Relaxed crystal structures

ErAu3 (Pmmn), relaxed in r2SCAN:
{"group": "Pmmn", "origin": 2, "cell": {"a": 4.991, "b": 6.06, "c": 5.102}, "sites": [["Er", "2a", 0.25, 0.25, 0.1551], ["Au", "2b", 0.25, 0.75, 0.1631], ["Au", "4e", 0.25, 0.5055, 0.6608]]}

WIr3 (Pmmn), relaxed in r2SCAN:
{"group": "Pmmn", "origin": 2, "cell": {"a": 4.364, "b": 5.524, "c": 4.808}, "sites": [["W", "2a", 0.25, 0.25, 0.1689], ["Ir", "2b", 0.25, 0.75, 0.1655], ["Ir", "4e", 0.25, 0.4949, 0.6704]]}

WOsIr2 (Pmmn), relaxed in r2SCAN:
{"group": "Pmmn", "origin": 2, "cell": {"a": 4.385, "b": 5.473, "c": 4.81}, "sites": [["W", "2a", 0.25, 0.25, 0.1636], ["Os", "2b", 0.25, 0.75, 0.1688], ["Ir", "4e", 0.25, 0.4988, 0.6688]]}

Ir2SnSb (Pmmn), relaxed in r2SCAN:
{"group": "Pmmn", "origin": 2, "cell": {"a": 3.995, "b": 5.577, "c": 6.984}, "sites": [["Sn", "2a", 0.25, 0.25, 0.577], ["Sb", "2b", 0.25, 0.75, 0.9131], ["Ir", "4e", 0.25, 0.5021, 0.2425]]}

Pt2SbTe (Pmmn), relaxed in r2SCAN:
{"group": "Pmmn", "origin": 2, "cell": {"a": 4.177, "b": 5.551, "c": 7.422}, "sites": [["Te", "2a", 0.25, 0.25, 0.5906], ["Sb", "2b", 0.25, 0.75, 0.9174], ["Pt", "4e", 0.25, 0.499, 0.2353]]}

Pt2SnSb (P21/m), relaxed in r2SCAN:
{"group": "P2_1/m", "cell": {"a": 5.468, "b": 5.349, "c": 5.484, "beta": 98.94}, "sites": [["Pt", "2e", 0.004, 0.25, 0.3099], ["Pt", "2e", 0.4017, 0.25, 0.7266], ["Sn", "2e", 0.9145, 0.25, 0.8044], ["Sb", "2e", 0.4971, 0.25, 0.233]]}
